Relaxed structures from a DFT study of N at the Σ9 (221)[1-10] symmetric tilt grain boundary in fcc Cu

They can include metastable forms and reference structures, such as a clean host or a free molecule. Learned potentials proposed many of the starting structures, and made any amorphous part.

A bicrystal and its third vector (Cu160N), relaxed in r2SCAN:
161
Lattice="5.0567 7.5851 -0.0104 -5.0567 7.5851 -0.0103 -0.0002 -0.0332 24.3912" pbc="T T T"
Cu 0.011 0.865 0.547
Cu -2.518 8.449 0.547
Cu 0.009 8.45 0.546
Cu 2.54 8.45 0.546
Cu 1.275 2.913 1.047
Cu -1.254 10.498 1.045
Cu 1.275 10.5 1.048
Cu -1.253 2.914 1.056
Cu -2.517 5.085 1.571
Cu 0.011 5.08 1.565
Cu 2.539 5.08 1.575
Cu 0.01 12.67 1.561
Cu -3.782 7.138 2.229
Cu -1.253 7.138 2.23
Cu 1.275 7.137 2.219
Cu 3.803 7.138 2.229
Cu 0.01 1.671 2.859
Cu -2.517 9.256 2.859
Cu 0.011 9.254 2.859
Cu 2.539 9.254 2.859
Cu -1.255 3.799 3.396
Cu 1.275 3.799 3.39
Cu -1.252 11.384 3.386
Cu 1.275 11.388 3.387
Cu -2.518 5.894 3.998
Cu 0.01 5.893 3.988
Cu 2.54 5.893 3.998
Cu 0.011 13.479 3.988
Cu -3.782 7.986 4.609
Cu -1.254 7.986 4.619
Cu 1.275 7.984 4.621
Cu 3.805 7.986 4.619
Cu 0.011 2.523 5.195
Cu -2.517 10.108 5.195
Cu 0.012 10.109 5.192
Cu 2.539 10.109 5.192
Cu -1.254 4.633 5.781
Cu 1.275 4.634 5.775
Cu -1.252 12.218 5.77
Cu 1.275 12.22 5.774
Cu -2.517 6.723 6.407
Cu 0.009 6.722 6.396
Cu 2.542 6.722 6.406
Cu 0.011 14.308 6.396
Cu -3.781 8.821 6.974
Cu -1.251 8.824 6.986
Cu 1.276 8.825 6.986
Cu 3.802 8.824 6.985
Cu 0.01 3.366 7.548
Cu -2.515 10.951 7.549
Cu 0.011 10.951 7.551
Cu 2.541 10.952 7.551
Cu -1.253 5.465 8.183
Cu 1.276 5.465 8.173
Cu -1.252 13.049 8.173
Cu 1.276 13.053 8.173
Cu 0.016 7.545 8.793
Cu 2.536 7.545 8.803
Cu -2.515 7.555 8.814
Cu 0.01 15.14 8.803
Cu -1.251 2.091 9.333
Cu 1.276 2.101 9.306
Cu -1.254 9.676 9.323
Cu 1.276 9.681 9.317
Cu -2.519 4.217 9.945
Cu 0.006 4.227 9.937
Cu 2.546 4.227 9.947
Cu 0.015 11.803 9.935
Cu -3.781 6.249 10.618
Cu -1.256 6.276 10.619
Cu 1.276 6.255 10.625
Cu 3.808 6.275 10.619
Cu 0.016 8.428 11.136
Cu 2.536 8.428 11.135
Cu 0.001 0.855 11.162
Cu -2.506 8.44 11.163
Cu -1.293 2.935 11.632
Cu 1.276 2.987 11.596
Cu -1.211 10.52 11.621
Cu 1.276 10.489 11.633
Cu -2.493 6.615 12.744
Cu 0.011 6.669 12.735
Cu 2.54 6.67 12.746
N -3.782 8.878 12.693
Cu -0.013 14.2 12.734
Cu -1.248 4.611 13.293
Cu 1.275 4.642 13.284
Cu -1.259 12.196 13.282
Cu 1.275 12.19 13.277
Cu -0.03 2.444 13.748
Cu -2.475 10.029 13.748
Cu 0.022 10.017 13.756
Cu 2.529 10.017 13.756
Cu -3.781 7.934 14.437
Cu 1.275 7.96 14.429
Cu -1.229 7.941 14.458
Cu 3.779 7.941 14.458
Cu -2.52 5.843 15.091
Cu 0.011 5.844 15.079
Cu 2.539 5.844 15.09
Cu 0.014 13.428 15.081
Cu -1.247 3.698 15.602
Cu 1.275 3.708 15.604
Cu -1.259 11.283 15.592
Cu 1.275 11.291 15.61
Cu 0.008 1.616 16.212
Cu -2.514 9.201 16.212
Cu 0.013 9.203 16.204
Cu 2.538 9.202 16.204
Cu -3.782 7.114 16.845
Cu 1.275 7.11 16.841
Cu -1.255 7.105 16.856
Cu 3.805 7.105 16.856
Cu -2.513 4.974 17.418
Cu 0.01 4.98 17.41
Cu 2.54 4.98 17.421
Cu 0.007 12.559 17.408
Cu -1.255 2.87 18.005
Cu 1.275 2.871 17.995
Cu -1.252 10.455 17.995
Cu 1.275 10.455 17.991
Cu 0.01 0.785 18.623
Cu -2.517 8.37 18.623
Cu 0.01 8.37 18.62
Cu 2.54 8.37 18.62
Cu -3.782 6.259 19.203
Cu -1.254 6.262 19.212
Cu 1.275 6.26 19.199
Cu 3.804 6.262 19.212
Cu -2.519 4.134 19.781
Cu 0.009 4.134 19.771
Cu 2.541 4.134 19.781
Cu 0.012 11.719 19.77
Cu -1.254 2.044 20.417
Cu 1.275 2.044 20.404
Cu -1.253 9.63 20.407
Cu 1.275 9.629 20.406
Cu -2.52 7.535 21.005
Cu 0.011 7.537 21.006
Cu 2.539 7.537 21.006
Cu 0.013 15.121 20.985
Cu -1.255 5.402 21.541
Cu 1.275 5.401 21.532
Cu -1.252 12.987 21.531
Cu 1.275 12.988 21.532
Cu 0.011 3.285 22.178
Cu -2.519 10.87 22.178
Cu 0.01 10.872 22.177
Cu 2.539 10.872 22.177
Cu -3.782 8.816 22.825
Cu -1.254 8.814 22.833
Cu 1.274 8.818 22.836
Cu 3.803 8.814 22.833
Cu 0.01 6.645 23.338
Cu 2.539 6.645 23.348
Cu 0.01 14.23 23.341
Cu -2.518 6.645 23.351
Cu -1.255 12.185 23.849
Cu 1.275 12.185 23.849
Cu -1.253 4.6 23.859
Cu 1.274 4.599 23.851

A bicrystal and its third vector (Cu40N), relaxed in r2SCAN:
41
Lattice="2.5284 0 0 0 7.5851 -0.0104 0 -0.0335 24.4845" pbc="T T T"
Cu 0.006 0.862 0.549
Cu 1.27 2.913 1.039
Cu 0.006 5.077 1.573
Cu 1.27 7.135 2.221
Cu 0.006 1.666 2.858
Cu 1.27 3.791 3.391
Cu 0.006 5.889 3.993
Cu 1.27 0.393 4.623
Cu 0.006 2.509 5.195
Cu 1.27 4.624 5.77
Cu 0.006 6.712 6.398
Cu 1.27 1.218 6.993
Cu 0.006 3.349 7.542
Cu 1.27 5.453 8.164
Cu 0.006 7.526 8.824
Cu 1.27 2.08 9.317
Cu 0.006 4.203 9.922
Cu 1.27 6.213 10.634
Cu 0.006 0.843 11.161
Cu 1.27 2.994 11.631
N 1.27 1.283 12.755
Cu 0.006 6.629 12.779
Cu 1.27 4.654 13.365
Cu 0.006 2.503 13.846
Cu 1.27 0.359 14.54
Cu 0.006 5.859 15.168
Cu 1.27 3.726 15.7
Cu 0.006 1.636 16.315
Cu 1.27 7.128 16.924
Cu 0.006 4.997 17.507
Cu 1.27 2.89 18.096
Cu 0.006 0.801 18.719
Cu 1.27 6.28 19.289
Cu 0.006 4.154 19.869
Cu 1.27 2.065 20.503
Cu 0.006 -0.028 21.096
Cu 1.27 5.42 21.622
Cu 0.006 3.305 22.277
Cu 1.27 1.248 22.933
Cu 0.006 6.66 23.42
Cu 1.27 4.62 23.949
